Relaxed structures: Fm-3m Al(111) on Fm-3m ZrB12(110)

17 cells of Al(111) on 3 of ZrB12(110), with [2-31] along [001]; the film is strained by +1.5% and −2.0% in the plane and +0.5% along its normal. The learned potential PET-MAD placed the film on the substrate, for up to three pairs of terminations. DFT then relaxed up to 6 Å on each side of the interface, with the rest of the substrate held and the rest of the film rigid, and the same atoms of each slab alone.

The interface (Al102B144Zr12), relaxed in r2SCAN+rVV10:
258
Lattice="0 7.3882 0 -15.6727 0 0 0 0 35.84" pbc="T T F"
B -14.718 2.855 6.544
B -9.493 2.855 6.544
B -4.269 2.855 6.544
B -14.716 4.535 6.545
B -9.492 4.535 6.545
B -4.268 4.535 6.545
B -11.03 2.159 6.6
B -5.806 2.159 6.6
B -0.582 2.159 6.6
B -11.032 5.229 6.604
B -5.808 5.229 6.604
B -0.584 5.229 6.604
B -13.484 7.387 6.574
B -8.26 7.387 6.574
B -3.035 7.387 6.574
B -12.104 0.967 6.989
B -6.88 0.967 6.989
B -1.656 0.967 6.989
B -12.105 6.423 6.984
B -6.881 6.423 6.984
B -1.657 6.423 6.984
B -13.887 1.476 7.228
B -8.663 1.476 7.228
B -3.439 1.476 7.228
B -13.885 5.909 7.233
B -8.661 5.909 7.233
B -3.436 5.909 7.233
B -10.799 3.694 7.291
B -5.575 3.694 7.291
B -0.351 3.694 7.291
B -14.698 7.387 7.93
B -9.474 7.387 7.93
B -4.25 7.387 7.93
B -11.178 -0.001 8.111
B -5.954 -0.001 8.111
B -0.73 -0.001 8.111
Zr -13.035 3.698 8.347
Zr -7.81 3.698 8.347
Zr -2.586 3.698 8.347
B -12.155 1.243 8.941
B -6.931 1.243 8.941
B -1.706 1.243 8.941
B -12.156 6.145 8.939
B -6.932 6.145 8.939
B -1.708 6.145 8.939
B -13.915 1.289 8.992
B -8.691 1.289 8.992
B -3.467 1.289 8.992
B -10.552 3.696 9.005
B -5.328 3.696 9.005
B -0.104 3.696 9.005
B -13.915 6.097 8.993
B -8.691 6.097 8.993
B -3.467 6.097 8.993
B -13.075 -0.001 9.845
B -7.851 -0.001 9.845
B -2.626 -0.001 9.845
B -14.791 2.46 9.833
B -9.567 2.46 9.833
B -4.343 2.46 9.833
B -14.793 4.931 9.837
B -9.568 4.931 9.837
B -4.344 4.931 9.837
B -11.337 2.402 9.857
B -6.112 2.402 9.857
B -0.888 2.402 9.857
B -11.339 4.986 9.856
B -6.115 4.986 9.856
B -0.891 4.986 9.856
Zr -10.448 0 10.729
Zr -5.224 0 10.729
Zr 0 0 10.729
B -13.9 3.694 10.729
B -12.221 3.694 10.729
B -8.676 3.694 10.729
B -6.997 3.694 10.729
B -3.452 3.694 10.729
B -1.772 3.694 10.729
B -2.606 0.003 11.524
B -13.078 7.384 11.522
B -7.841 7.386 11.523
B -11.362 2.438 11.622
B -6.134 2.447 11.627
B -14.801 2.457 11.621
B -9.579 2.453 11.608
B -4.352 2.452 11.608
B -0.911 2.452 11.636
B -14.799 4.931 11.617
B -9.573 4.938 11.607
B -4.347 4.948 11.605
B -0.911 4.944 11.63
B -11.359 4.952 11.614
B -6.132 4.951 11.617
B -13.967 1.247 12.412
B -12.197 1.245 12.422
B -8.741 1.247 12.395
B -6.974 1.258 12.43
B -3.512 1.251 12.398
B -1.746 1.261 12.439
B -13.962 6.126 12.416
B -12.198 6.131 12.422
B -8.73 6.123 12.414
B -6.967 6.133 12.429
B -3.509 6.141 12.412
B -1.744 6.135 12.437
B -10.48 3.705 12.501
B -5.238 3.712 12.505
B -0.023 3.702 12.539
B -11.302 7.375 13.249
B -6.079 0 13.259
B -4.384 0.003 13.26
Zr -13.048 3.714 13.314
Zr -7.829 3.72 13.338
Zr -2.644 3.726 13.304
B -14.838 7.374 13.271
B -9.606 7.376 13.255
B -0.852 7.386 13.271
B -13.951 1.227 14.197
B -12.177 1.212 14.206
B -8.719 1.246 14.172
B -6.946 1.234 14.216
B -1.722 1.226 14.23
B -3.49 1.256 14.183
B -10.464 3.709 14.17
B -5.222 3.73 14.177
B -0.008 3.703 14.231
B -13.951 6.136 14.218
B -12.186 6.148 14.22
B -8.722 6.131 14.214
B -6.956 6.154 14.231
B -3.493 6.154 14.214
B -1.729 6.17 14.24
B -11.293 2.384 15.042
B -9.577 2.417 15.03
B -4.348 2.435 15.046
B -13.082 0.006 15.116
B -7.862 0.022 15.108
B -2.637 0.032 15.126
B -14.818 2.378 15.086
B -6.071 2.422 15.061
B -0.852 2.382 15.119
B -11.325 4.966 15.117
B -9.567 4.951 15.134
B -6.099 4.984 15.14
B -4.344 4.991 15.131
B -14.786 4.969 15.151
B -0.862 5.001 15.155
Zr -10.453 7.347 15.528
Zr -5.218 7.379 15.537
Zr -0.003 7.353 15.575
B -13.932 3.614 15.928
B -12.186 3.608 15.897
B -3.456 3.664 15.947
B -1.71 3.676 15.919
B -8.694 3.625 15.969
B -6.943 3.641 15.974
Al -10.368 2.62 17.08
Al -5.135 2.723 17.101
Al -15.592 2.462 17.201
Al -13.261 0.134 17.311
Al -8.035 0.159 17.3
Al -2.678 0.289 17.323
Al -11.777 5.231 17.354
Al -3.984 5.307 17.448
Al -1.28 5.372 17.444
Al -14.417 5.108 17.513
Al -6.578 5.265 17.49
Al -9.226 5.173 17.565
Al -12.932 2.735 17.849
Al -7.739 2.783 17.871
Al -2.461 2.944 17.876
Al -10.74 0.289 18.233
Al -5.549 0.433 18.208
Al -10.888 4.013 19.74
Al -14.558 0.965 19.77
Al -1.578 0.434 19.922
Al -5.292 4.805 19.919
Al -2.521 5.132 19.941
Al -12.705 6.246 19.902
Al -9.088 1.754 20.012
Al -0.685 3.027 20.006
Al -8.048 4.353 20.025
Al -15.506 5.695 19.991
Al -6.223 2.22 20.095
Al -13.677 3.641 20.133
Al -7.154 6.973 20.089
Al -11.888 1.492 20.189
Al -3.53 2.587 20.174
Al -9.831 6.458 20.231
Al -4.204 7.301 20.234
Al -12.964 0.316 22.369
Al -10.199 0.75 22.369
Al -7.433 1.185 22.369
Al -4.667 1.62 22.369
Al -1.901 2.054 22.369
Al -14.808 2.489 22.369
Al -12.043 2.924 22.369
Al -9.277 3.358 22.369
Al -6.511 3.793 22.369
Al -3.745 4.227 22.369
Al -0.979 4.662 22.369
Al -13.886 5.096 22.369
Al -11.121 5.531 22.369
Al -8.355 5.966 22.369
Al -5.589 6.4 22.369
Al -2.823 6.835 22.369
Al -0.058 7.269 22.369
Al -8.662 0.171 24.676
Al -5.896 0.606 24.676
Al -3.131 1.04 24.676
Al -0.365 1.475 24.676
Al -13.272 1.91 24.676
Al -10.506 2.344 24.676
Al -7.74 2.779 24.676
Al -4.974 3.213 24.676
Al -2.209 3.648 24.676
Al -15.116 4.082 24.676
Al -12.35 4.517 24.676
Al -9.584 4.952 24.676
Al -6.818 5.386 24.676
Al -4.053 5.821 24.676
Al -1.287 6.255 24.676
Al -14.194 6.69 24.676
Al -11.428 7.125 24.676
Al -4.379 0.016 26.977
Al -1.614 0.451 26.977
Al -14.521 0.885 26.977
Al -11.755 1.32 26.977
Al -8.989 1.754 26.977
Al -6.223 2.189 26.977
Al -3.458 2.624 26.977
Al -0.692 3.058 26.977
Al -13.599 3.493 26.977
Al -10.833 3.927 26.977
Al -8.067 4.362 26.977
Al -5.301 4.796 26.977
Al -2.536 5.231 26.977
Al -15.443 5.666 26.977
Al -12.677 6.1 26.977
Al -9.911 6.535 26.977
Al -7.145 6.97 26.977
Al -13.001 0.296 29.3
Al -10.235 0.73 29.3
Al -7.47 1.165 29.3
Al -4.704 1.599 29.3
Al -1.938 2.034 29.3
Al -14.845 2.469 29.3
Al -12.079 2.903 29.3
Al -9.313 3.338 29.3
Al -6.548 3.772 29.3
Al -3.782 4.207 29.3
Al -1.016 4.642 29.3
Al -13.923 5.076 29.3
Al -11.157 5.511 29.3
Al -8.391 5.945 29.3
Al -5.626 6.38 29.3
Al -2.86 6.815 29.3
Al -0.094 7.249 29.3

The strained slab of Fm-3m Al(111) alone (Al102), relaxed in r2SCAN+rVV10:
102
Lattice="0 7.3882 0 -15.6727 0 0 0 0 25.6" pbc="T T F"
Al -8.672 0.152 7.055
Al -5.906 0.587 7.055
Al -3.14 1.021 7.055
Al -0.375 1.456 7.055
Al -13.282 1.89 7.055
Al -10.516 2.325 7.055
Al -7.75 2.76 7.055
Al -4.984 3.194 7.055
Al -2.219 3.629 7.055
Al -15.125 4.063 7.055
Al -12.36 4.498 7.055
Al -9.594 4.933 7.055
Al -6.828 5.367 7.055
Al -4.062 5.802 7.055
Al -1.297 6.236 7.055
Al -14.204 6.671 7.055
Al -11.438 7.106 7.055
Al -4.375 0.012 9.349
Al -1.61 0.446 9.349
Al -14.517 0.881 9.349
Al -11.751 1.315 9.349
Al -8.985 1.75 9.349
Al -6.219 2.185 9.349
Al -3.454 2.619 9.349
Al -0.688 3.054 9.349
Al -13.595 3.489 9.349
Al -10.829 3.923 9.349
Al -8.063 4.358 9.349
Al -5.297 4.792 9.349
Al -2.532 5.227 9.349
Al -15.439 5.662 9.349
Al -12.673 6.096 9.349
Al -9.907 6.531 9.349
Al -7.141 6.965 9.349
Al -12.996 0.298 11.647
Al -10.23 0.733 11.647
Al -7.464 1.168 11.647
Al -4.698 1.602 11.647
Al -1.932 2.037 11.647
Al -14.839 2.471 11.647
Al -12.074 2.906 11.647
Al -9.308 3.341 11.647
Al -6.542 3.775 11.647
Al -3.776 4.21 11.647
Al -1.011 4.644 11.647
Al -13.917 5.079 11.647
Al -11.152 5.514 11.647
Al -8.386 5.948 11.647
Al -5.62 6.383 11.647
Al -2.854 6.817 11.647
Al -0.089 7.252 11.647
Al -8.693 0.154 13.954
Al -5.927 0.588 13.954
Al -3.162 1.023 13.954
Al -0.396 1.457 13.954
Al -13.303 1.892 13.954
Al -10.537 2.326 13.954
Al -7.771 2.761 13.954
Al -5.005 3.196 13.954
Al -2.24 3.63 13.954
Al -15.147 4.065 13.954
Al -12.381 4.5 13.954
Al -9.615 4.934 13.954
Al -6.849 5.369 13.954
Al -4.084 5.803 13.954
Al -1.318 6.238 13.954
Al -14.225 6.673 13.954
Al -11.459 7.107 13.954
Al -1.645 0.433 16.255
Al -14.552 0.868 16.255
Al -11.786 1.302 16.255
Al -9.02 1.737 16.255
Al -6.254 2.171 16.255
Al -3.489 2.606 16.255
Al -0.723 3.041 16.255
Al -13.63 3.475 16.255
Al -10.864 3.91 16.255
Al -8.098 4.344 16.255
Al -5.332 4.779 16.255
Al -2.567 5.214 16.255
Al -15.474 5.648 16.255
Al -12.708 6.083 16.255
Al -9.942 6.517 16.255
Al -7.176 6.952 16.255
Al -4.41 7.387 16.255
Al -13.032 0.278 18.578
Al -10.266 0.713 18.578
Al -7.501 1.147 18.578
Al -4.735 1.582 18.578
Al -1.969 2.017 18.578
Al -14.876 2.451 18.578
Al -12.11 2.886 18.578
Al -9.344 3.32 18.578
Al -6.579 3.755 18.578
Al -3.813 4.189 18.578
Al -1.047 4.624 18.578
Al -13.954 5.059 18.578
Al -11.188 5.493 18.578
Al -8.423 5.928 18.578
Al -5.657 6.362 18.578
Al -2.891 6.797 18.578
Al -0.125 7.232 18.578

The interface (Al102B144Zr12), relaxed in r2SCAN+rVV10:
258
Lattice="0 7.3882 0 -15.6727 0 0 0 0 35.84" pbc="T T F"
B -12.447 3.687 6.67
B -7.223 3.687 6.67
B -1.998 3.687 6.67
Zr -10.662 7.382 6.733
Zr -5.438 7.382 6.733
Zr -0.214 7.382 6.733
B -14.091 3.691 6.761
B -8.867 3.691 6.761
B -3.642 3.691 6.761
B -14.971 2.266 7.098
B -9.747 2.266 7.098
B -4.523 2.266 7.098
B -14.971 5.113 7.102
B -9.746 5.113 7.102
B -4.522 5.113 7.102
B -11.402 2.465 7.167
B -6.177 2.465 7.167
B -0.953 2.465 7.167
B -11.403 4.912 7.184
B -6.179 4.912 7.184
B -0.955 4.912 7.184
B -12.907 0 7.26
B -7.683 0 7.26
B -2.459 0 7.26
B -14.069 1.055 7.965
B -8.845 1.055 7.965
B -3.62 1.055 7.965
B -15.447 3.69 8.029
B -10.222 3.69 8.029
B -4.998 3.69 8.029
B -14.067 6.328 7.969
B -8.843 6.328 7.969
B -3.619 6.328 7.969
B -12.289 1.338 8.133
B -7.064 1.338 8.133
B -1.84 1.338 8.133
B -12.285 6.052 8.137
B -7.061 6.052 8.137
B -1.837 6.052 8.137
B -11.401 0.001 9.013
B -6.177 0.001 9.013
B -0.952 0.001 9.013
B -14.922 0.001 9.055
B -9.698 0.001 9.055
B -4.474 0.001 9.055
Zr -13.001 3.704 9.212
Zr -7.777 3.704 9.212
Zr -2.553 3.704 9.212
B -13.962 1.268 9.815
B -8.738 1.268 9.815
B -3.514 1.268 9.815
B -15.614 3.694 9.755
B -10.39 3.694 9.755
B -5.166 3.694 9.755
B -13.96 6.122 9.816
B -8.736 6.122 9.816
B -3.512 6.122 9.816
B -12.21 1.288 9.888
B -6.986 1.288 9.888
B -1.761 1.288 9.888
B -12.209 6.105 9.893
B -6.984 6.105 9.893
B -1.76 6.105 9.893
B -13.088 0.002 10.737
B -7.863 0.002 10.737
B -2.639 0.002 10.737
B -14.783 2.446 10.688
B -9.559 2.446 10.688
B -4.335 2.446 10.688
B -11.326 2.469 10.691
B -6.102 2.469 10.691
B -0.878 2.469 10.691
B -14.782 4.944 10.689
B -11.325 4.921 10.692
B -9.558 4.944 10.689
B -6.101 4.921 10.692
B -4.334 4.944 10.689
B -0.877 4.921 10.692
Zr -10.446 0.001 11.429
Zr -5.237 0.001 11.479
Zr -0.081 7.387 11.47
B -13.87 3.701 11.585
B -12.18 3.7 11.629
B -8.69 3.692 11.609
B -7.001 3.691 11.6
B -3.453 3.693 11.594
B -1.748 3.694 11.612
B -11.3 2.366 12.428
B -9.551 2.372 12.428
B -11.307 5.033 12.436
B -9.559 5.018 12.422
B -7.808 7.386 12.436
B -2.652 7.382 12.434
B -13.16 0.021 12.464
B -6.141 2.431 12.502
B -14.693 2.471 12.529
B -4.358 2.453 12.494
B -0.807 2.453 12.487
B -14.71 4.947 12.515
B -6.167 4.938 12.517
B -4.384 4.928 12.473
B -0.827 4.935 12.506
B -1.7 1.244 13.242
B -10.439 3.694 13.2
B -12.062 1.111 13.285
B -8.783 1.142 13.309
B -3.462 1.292 13.33
B -3.499 6.096 13.28
B -1.726 6.116 13.303
B -12.073 6.305 13.294
B -8.803 6.262 13.283
B -7.002 1.264 13.409
B -15.584 3.706 13.433
B -5.29 3.684 13.397
B -7.044 6.093 13.444
B -13.805 1.345 13.486
B -13.835 6.098 13.455
Zr -12.924 3.729 13.924
Zr -7.938 3.67 13.923
Zr -2.615 3.692 13.981
B -14.84 0.026 14.101
B -6.002 7.379 14.132
B -0.859 0.005 14.191
B -4.32 7.378 14.213
B -11.305 0.022 14.6
B -9.553 7.378 14.604
B -10.439 3.696 14.829
B -8.597 1.42 15.039
B -1.749 1.364 15.002
B -12.318 1.468 15.001
B -8.548 5.937 14.985
B -12.291 5.981 15.024
B -3.474 5.975 15.025
B -3.505 1.333 15.12
B -5.485 3.674 15.094
B -1.7 6.058 15.102
B -15.377 3.725 15.153
B -14.056 1.03 15.278
B -6.841 0.983 15.261
B -14.041 6.417 15.262
B -6.816 6.37 15.258
B -11.43 2.771 15.842
B -11.35 4.713 15.818
B -9.453 4.662 15.757
B -12.698 0.03 15.922
B -9.502 2.717 15.852
B -4.27 2.684 15.924
B -0.956 2.677 15.851
B -4.217 4.607 15.881
B -0.998 4.67 15.946
B -2.667 7.341 15.877
B -8.182 7.367 15.886
B -5.883 5.131 16.049
B -14.942 2.287 16.114
B -6.035 2.296 16.064
B -14.953 5.186 16.058
Al -7.93 2.92 17.537
Al -2.425 3.703 17.507
Al -1.395 6.274 17.55
Al -13.372 1.812 17.647
Al -4.29 6.006 17.627
Al -6.101 0.774 17.742
Al -3.302 1.137 17.671
Al -0.523 1.439 17.744
Al -12.389 4.391 17.75
Al -14.34 6.554 17.716
Al -10.598 2.243 17.835
Al -5.227 3.402 17.846
Al -15.074 3.942 17.812
Al -9.766 5.042 17.838
Al -11.602 7.095 17.84
Al -8.834 0.2 17.919
Al -7 5.531 17.872
Al -2.636 5.303 19.884
Al -4.438 0.109 20.027
Al -1.74 0.493 20.003
Al -14.598 0.893 20.003
Al -3.547 2.718 19.986
Al -0.786 3.099 19.983
Al -10.884 3.918 20.018
Al -8.118 4.355 20.022
Al -15.564 5.678 20.012
Al -12.776 6.095 20.035
Al -11.86 1.303 20.058
Al -9.037 1.796 20.052
Al -6.288 2.233 20.068
Al -13.645 3.478 20.054
Al -5.372 4.902 20.055
Al -9.981 6.538 20.131
Al -7.219 7.03 20.086
Al -13.058 0.342 22.338
Al -10.293 0.777 22.338
Al -7.527 1.212 22.338
Al -4.761 1.646 22.338
Al -1.995 2.081 22.338
Al -14.902 2.515 22.338
Al -12.136 2.95 22.338
Al -9.371 3.385 22.338
Al -6.605 3.819 22.338
Al -3.839 4.254 22.338
Al -1.073 4.688 22.338
Al -13.98 5.123 22.338
Al -11.214 5.558 22.338
Al -8.449 5.992 22.338
Al -5.683 6.427 22.338
Al -2.917 6.861 22.338
Al -0.151 7.296 22.338
Al -8.756 0.197 24.646
Al -5.99 0.632 24.646
Al -3.224 1.067 24.646
Al -0.459 1.501 24.646
Al -13.366 1.936 24.646
Al -10.6 2.37 24.646
Al -7.834 2.805 24.646
Al -5.068 3.24 24.646
Al -2.303 3.674 24.646
Al -15.209 4.109 24.646
Al -12.444 4.543 24.646
Al -9.678 4.978 24.646
Al -6.912 5.413 24.646
Al -4.146 5.847 24.646
Al -1.381 6.282 24.646
Al -14.287 6.716 24.646
Al -11.522 7.151 24.646
Al -4.473 0.042 26.947
Al -1.708 0.477 26.947
Al -14.614 0.912 26.947
Al -11.849 1.346 26.947
Al -9.083 1.781 26.947
Al -6.317 2.215 26.947
Al -3.551 2.65 26.947
Al -0.786 3.085 26.947
Al -13.693 3.519 26.947
Al -10.927 3.954 26.947
Al -8.161 4.388 26.947
Al -5.395 4.823 26.947
Al -2.629 5.258 26.947
Al -15.536 5.692 26.947
Al -12.771 6.127 26.947
Al -10.005 6.561 26.947
Al -7.239 6.996 26.947
Al -13.095 0.322 29.27
Al -10.329 0.757 29.27
Al -7.563 1.191 29.27
Al -4.798 1.626 29.27
Al -2.032 2.06 29.27
Al -14.939 2.495 29.27
Al -12.173 2.93 29.27
Al -9.407 3.364 29.27
Al -6.641 3.799 29.27
Al -3.876 4.233 29.27
Al -1.11 4.668 29.27
Al -14.017 5.103 29.27
Al -11.251 5.537 29.27
Al -8.485 5.972 29.27
Al -5.72 6.406 29.27
Al -2.954 6.841 29.27
Al -0.188 7.276 29.27

The interface (Al102B144Zr12), relaxed in r2SCAN+rVV10:
258
Lattice="0 7.3882 0 -15.6727 0 0 0 0 38.4" pbc="T T F"
B -11.565 2.263 7.679
B -6.341 2.263 7.679
B -1.117 2.263 7.679
B -11.568 5.123 7.676
B -6.343 5.123 7.676
B -1.119 5.123 7.676
B -10.894 3.695 7.931
B -5.67 3.695 7.931
B -0.446 3.695 7.931
B -12.368 0.968 8.232
B -7.144 0.968 8.232
B -1.92 0.968 8.232
B -12.369 6.417 8.236
B -7.145 6.417 8.236
B -1.921 6.417 8.236
B -11.098 0 9.017
B -5.874 0 9.017
B -0.65 0 9.017
B -14.602 0.001 9.129
B -9.378 0.001 9.129
B -4.153 0.001 9.129
Zr -12.932 3.701 9.304
Zr -7.708 3.701 9.304
Zr -2.484 3.701 9.304
B -13.722 1.344 9.62
B -8.498 1.344 9.62
B -3.273 1.344 9.62
B -13.721 6.047 9.621
B -8.497 6.047 9.621
B -3.273 6.047 9.621
B -10.486 3.696 9.657
B -5.262 3.696 9.657
B -0.038 3.696 9.657
B -12.058 1.196 9.947
B -6.834 1.196 9.947
B -1.61 1.196 9.947
B -12.059 6.194 9.952
B -6.834 6.194 9.952
B -1.61 6.194 9.952
B -14.668 2.566 10.538
B -9.444 2.566 10.538
B -4.22 2.566 10.538
B -14.67 4.825 10.541
B -9.446 4.825 10.541
B -4.221 4.825 10.541
B -13.203 0.001 10.7
B -7.979 0.001 10.7
B -2.755 0.001 10.7
B -11.224 2.428 10.721
B -5.999 2.428 10.721
B -0.775 2.428 10.721
B -11.224 4.963 10.723
B -6 4.963 10.723
B -0.775 4.963 10.723
B -13.834 3.695 11.617
B -12.146 3.695 11.608
B -8.609 3.695 11.617
B -6.921 3.695 11.608
B -3.385 3.695 11.617
B -1.697 3.695 11.608
Zr -10.554 0.005 11.746
Zr -5.33 0.005 11.746
Zr -0.106 0.005 11.746
B -13.112 0 12.391
B -7.888 0 12.391
B -2.664 0 12.391
B -14.782 2.42 12.386
B -9.557 2.42 12.386
B -4.333 2.42 12.386
B -14.782 4.969 12.386
B -9.558 4.969 12.386
B -4.334 4.969 12.386
B -11.305 2.434 12.474
B -6.08 2.434 12.474
B -0.856 2.434 12.474
B -11.306 4.954 12.476
B -6.082 4.954 12.476
B -0.857 4.954 12.476
B -12.195 1.249 13.23
B -1.742 1.215 13.21
B -7.003 6.123 13.245
B -8.784 6.162 13.21
B -8.766 1.241 13.265
B -6.988 1.24 13.266
B -13.977 1.256 13.294
B -15.612 3.704 13.323
B -10.406 3.69 13.323
B -12.197 6.149 13.273
B -3.52 6.13 13.349
B -1.744 6.146 13.306
B -13.988 6.162 13.276
B -3.491 1.277 13.395
B -5.115 3.685 13.395
Zr -2.456 3.733 13.946
Zr -13.026 3.748 14.021
Zr -7.865 3.659 14.037
B -14.879 0.01 14.194
B -11.344 0.022 14.168
B -9.656 7.383 14.151
B -6.152 7.358 14.171
B -4.465 7.362 14.181
B -0.918 0.019 14.256
B -1.922 1.391 14.887
B -8.785 6.046 14.942
B -8.807 1.263 15.047
B -12.268 1.361 14.972
B -15.578 3.723 15.001
B -10.467 3.683 14.996
B -7.045 6.031 15.009
B -7.054 1.25 15.058
B -14.013 1.272 15.092
B -4.972 3.651 15.146
B -12.182 6.131 15.067
B -1.776 6.087 15.109
B -13.937 6.155 15.073
B -3.637 0.994 15.301
B -3.584 6.382 15.326
B -1 2.582 15.671
B -9.549 4.839 15.83
B -9.617 2.454 15.948
B -6.217 2.472 15.896
B -11.456 2.572 15.854
B -6.216 4.792 15.877
B -14.752 4.939 15.922
B -11.367 4.904 15.931
B -7.962 7.302 15.914
B -13.012 0.068 15.968
B -14.934 2.398 16.018
B -0.889 4.898 15.95
B -2.354 0.098 16.072
B -4.512 2.221 16.206
B -4.49 5.072 16.185
Zr -10.474 7.385 16.475
B -3.516 3.649 16.564
Zr -15.532 7.314 16.562
Zr -5.639 7.296 16.563
B -1.823 3.636 16.797
B -8.741 3.633 17.036
B -6.973 3.599 17.078
B -13.988 3.754 17.115
B -12.228 3.767 17.072
B -0.873 2.155 17.307
B -5.868 2.187 17.543
B -5.886 5.005 17.536
B -9.351 5.269 17.494
B -8.359 6.745 17.51
B -12.645 0.624 17.567
B -1.829 0.681 17.647
B -11.582 2.127 17.552
B -14.994 5.151 17.623
B -9.748 2.255 17.699
B -1.051 4.854 17.746
B -11.168 5.159 17.696
B -14.878 2.357 17.753
B -4.222 2.733 17.888
B -4.275 4.523 17.864
Al -2.549 3.912 19.087
Al -7.266 5.771 19.114
Al -1.633 6.433 19.14
Al -9.023 0.493 19.212
Al -3.327 1.219 19.209
Al -8.173 2.981 19.151
Al -12.644 4.473 19.227
Al -14.396 6.606 19.241
Al -6.25 0.9 19.311
Al -0.518 1.404 19.309
Al -13.432 1.792 19.258
Al -5.621 3.586 19.296
Al -15.343 3.948 19.306
Al -4.414 6.101 19.337
Al -11.72 6.992 19.259
Al -9.94 4.997 19.532
Al -10.829 2.448 19.582
Al -0.992 3.172 21.505
Al -2.799 5.414 21.542
Al -0.06 5.767 21.5
Al -4.647 0.285 21.59
Al -1.894 0.608 21.59
Al -14.758 0.968 21.581
Al -12.029 1.365 21.641
Al -9.221 1.895 21.636
Al -6.489 2.386 21.573
Al -3.739 2.844 21.552
Al -13.866 3.565 21.561
Al -8.277 4.522 21.558
Al -5.564 5.042 21.568
Al -12.943 6.171 21.569
Al -10.158 6.669 21.578
Al -7.407 7.143 21.567
Al -11.113 4.053 21.689
Al -0.343 0.025 23.89
Al -13.25 0.459 23.89
Al -10.484 0.894 23.89
Al -7.718 1.329 23.89
Al -4.952 1.763 23.89
Al -2.187 2.198 23.89
Al -15.094 2.632 23.89
Al -12.328 3.067 23.89
Al -9.562 3.502 23.89
Al -6.796 3.936 23.89
Al -4.03 4.371 23.89
Al -1.265 4.805 23.89
Al -14.172 5.24 23.89
Al -11.406 5.675 23.89
Al -8.64 6.109 23.89
Al -5.874 6.544 23.89
Al -3.108 6.978 23.89
Al -8.947 0.315 26.197
Al -6.182 0.749 26.197
Al -3.416 1.184 26.197
Al -0.65 1.618 26.197
Al -13.557 2.053 26.197
Al -10.791 2.488 26.197
Al -8.025 2.922 26.197
Al -5.26 3.357 26.197
Al -2.494 3.791 26.197
Al -15.401 4.226 26.197
Al -12.635 4.66 26.197
Al -9.869 5.095 26.197
Al -7.104 5.53 26.197
Al -4.338 5.964 26.197
Al -1.572 6.399 26.197
Al -14.479 6.833 26.197
Al -11.713 7.268 26.197
Al -4.665 0.159 28.498
Al -1.899 0.594 28.498
Al -14.806 1.028 28.498
Al -12.04 1.463 28.498
Al -9.274 1.898 28.498
Al -6.509 2.332 28.498
Al -3.743 2.767 28.498
Al -0.977 3.202 28.498
Al -13.884 3.636 28.498
Al -11.118 4.071 28.498
Al -8.352 4.505 28.498
Al -5.587 4.94 28.498
Al -2.821 5.375 28.498
Al -0.055 5.809 28.498
Al -12.962 6.244 28.498
Al -10.196 6.678 28.498
Al -7.431 7.113 28.498
Al -0.379 0.004 30.821
Al -13.286 0.439 30.821
Al -10.521 0.874 30.821
Al -7.755 1.308 30.821
Al -4.989 1.743 30.821
Al -2.223 2.177 30.821
Al -15.13 2.612 30.821
Al -12.364 3.047 30.821
Al -9.599 3.481 30.821
Al -6.833 3.916 30.821
Al -4.067 4.35 30.821
Al -1.301 4.785 30.821
Al -14.208 5.22 30.821
Al -11.443 5.654 30.821
Al -8.677 6.089 30.821
Al -5.911 6.523 30.821
Al -3.145 6.958 30.821
